Relaxed crystal structures

ZnAl2Se4 (Imma), relaxed in r2SCAN:
{"group": "Imma", "cell": {"a": 7.545, "b": 7.469, "c": 10.654}, "sites": [["Zn", "4a", 0, 0, 0], ["Al", "4d", 0.25, 0.25, 0.75], ["Al", "4e", 0, 0.25, 0.3867], ["Se", "8h", 0, 0.9874, 0.248], ["Se", "8i", 0.2354, 0.25, 0.9881]]}

ZnAl2Se4 (Imma), relaxed in r2SCAN:
{"group": "Imma", "cell": {"a": 7.501, "b": 7.557, "c": 10.205}, "sites": [["Al", "4a", 0, 0, 0], ["Al", "4d", 0.25, 0.25, 0.75], ["Zn", "4b", 0, 0, 0.5], ["Se", "8h", 0, 0.9821, 0.2576], ["Se", "8i", 0.2305, 0.25, 0.9978]]}

ZnAl2Se4 (P-3m1), relaxed in r2SCAN:
{"group": "P-3m1", "cell": {"a": 7.41, "c": 6.561}, "sites": [["Al", "1a", 0, 0, 0], ["Al", "3e", 0.5, 0, 0], ["Zn", "2d", "1/3", "2/3", 0.5755], ["Se", "2d", "1/3", "2/3", 0.2175], ["Se", "6i", 0.1694, 0.8306, 0.7851]]}

ZnAl2Se4 (P3m1), relaxed in r2SCAN:
{"group": "P3m1", "cell": {"a": 3.848, "c": 12.665}, "sites": [["Al", "1a", 0, 0, 0.5], ["Al", "1b", "1/3", "2/3", 0.1967], ["Zn", "1c", "2/3", "1/3", 0.8079], ["Se", "1c", "2/3", "1/3", 0.1176], ["Se", "1b", "1/3", "2/3", 0.3833], ["Se", "1c", "2/3", "1/3", 0.5968], ["Se", "1b", "1/3", "2/3", 0.8692]]}
